Relaxed structures: Mo(110) on Ta-ended TaN(10−12) (tungsten carbide structure)

The metal film is strained to fit the substrate, and the learned potential PET-MAD placed it. DFT then relaxed the substrate's upper half and the film's two nearest planes, with the rest of the film rigid.

The substrate's slab alone (35 N and 35 Ta atoms), relaxed in r2SCAN+rVV10:
70
Lattice="-7.8439 -2.6183 0 1.2704 -10.4732 0 0 0 27.9735" pbc="T T F"
N -6.406 -11.536 5.5
N -5.092 -8.918 5.5
N -3.777 -6.3 5.5
N -2.462 -3.681 5.5
N -1.148 -1.063 5.5
Ta -6.61 -9.795 6.269
Ta -0.081 -9.795 6.269
Ta -5.295 -7.176 6.269
Ta -3.981 -4.558 6.269
Ta -2.666 -1.94 6.269
N -3.266 -11.473 6.782
N -1.952 -8.855 6.782
N -7.166 -6.237 6.782
N -0.637 -6.237 6.782
N -5.852 -3.619 6.782
Ta -5.185 -12.149 7.394
Ta -3.871 -9.531 7.394
Ta -2.556 -6.913 7.394
Ta -1.241 -4.294 7.394
Ta 0.074 -1.676 7.394
N -5.872 -8.526 8.01
N 0.657 -8.526 8.01
N -4.557 -5.907 8.01
N -3.243 -3.289 8.01
N -1.928 -0.671 8.01
Ta -1.282 -9.191 8.775
Ta -6.497 -6.573 8.775
Ta 0.033 -6.573 8.775
Ta -5.182 -3.955 8.775
Ta -3.867 -1.337 8.775
N -4.535 -10.837 9.154
N -3.22 -8.218 9.154
N -1.906 -5.6 9.154
N -7.12 -2.982 9.154
N -0.591 -2.982 9.154
Ta -6.478 -11.5 9.999
Ta -5.163 -8.882 9.999
Ta -3.849 -6.263 9.999
Ta -2.534 -3.645 9.999
Ta -1.219 -1.027 9.999
N -1.892 -10.524 10.457
N -7.106 -7.906 10.457
N -0.577 -7.906 10.457
N -5.792 -5.287 10.457
N -4.477 -2.669 10.457
Ta -3.841 -11.184 11.258
Ta -2.527 -8.566 11.258
Ta -1.212 -5.948 11.258
Ta -6.426 -3.33 11.258
Ta 0.103 -3.33 11.258
N -5.786 -10.208 11.678
N 0.743 -10.208 11.678
N -4.472 -7.59 11.678
N -3.157 -4.972 11.678
N -1.842 -2.353 11.678
Ta -1.217 -10.863 12.565
Ta -6.432 -8.245 12.565
Ta 0.097 -8.245 12.565
Ta -5.117 -5.626 12.565
Ta -3.803 -3.008 12.565
N -3.186 -9.875 12.855
N -1.871 -7.257 12.855
N -7.085 -4.638 12.855
N -0.556 -4.638 12.855
N -5.771 -2.02 12.855
Ta -5.15 -10.529 13.656
Ta -3.835 -7.91 13.656
Ta -2.521 -5.292 13.656
Ta -7.735 -2.674 13.656
Ta -1.206 -2.674 13.656

The strained film alone (48 Mo atoms), relaxed in r2SCAN+rVV10:
48
Lattice="-7.8439 -2.6183 0 1.2704 -10.4732 0 0 0 27.9735" pbc="T T F"
Mo -6.085 -11.354 15.68
Mo -3.47 -10.481 15.68
Mo -0.856 -9.608 15.68
Mo -5.095 -8.299 15.68
Mo -2.481 -7.426 15.68
Mo 0.134 -6.553 15.68
Mo -6.72 -6.117 15.68
Mo -4.105 -5.244 15.68
Mo -1.491 -4.371 15.68
Mo -5.73 -3.062 15.68
Mo -3.116 -2.19 15.68
Mo -0.501 -1.317 15.68
Mo -6.574 -12.883 17.796
Mo -3.96 -12.01 17.796
Mo -1.345 -11.138 17.796
Mo -5.585 -9.828 17.796
Mo -2.97 -8.956 17.796
Mo -0.355 -8.083 17.796
Mo -7.21 -7.646 17.796
Mo -4.595 -6.774 17.796
Mo -1.98 -5.901 17.796
Mo -6.22 -4.592 17.796
Mo -3.605 -3.719 17.796
Mo -0.991 -2.846 17.796
Mo -6.081 -11.356 20.029
Mo -3.466 -10.483 20.029
Mo -0.852 -9.611 20.029
Mo -5.091 -8.301 20.029
Mo -2.477 -7.429 20.029
Mo 0.138 -6.556 20.029
Mo -6.716 -6.12 20.029
Mo -4.102 -5.247 20.029
Mo -1.487 -4.374 20.029
Mo -5.727 -3.065 20.029
Mo -3.112 -2.192 20.029
Mo -0.497 -1.319 20.029
Mo -6.576 -12.883 22.252
Mo -3.961 -12.011 22.252
Mo -1.347 -11.138 22.252
Mo -5.586 -9.829 22.252
Mo -2.972 -8.956 22.252
Mo -0.357 -8.083 22.252
Mo -7.211 -7.647 22.252
Mo -4.596 -6.774 22.252
Mo -1.982 -5.901 22.252
Mo -6.221 -4.592 22.252
Mo -3.607 -3.719 22.252
Mo -0.992 -2.847 22.252
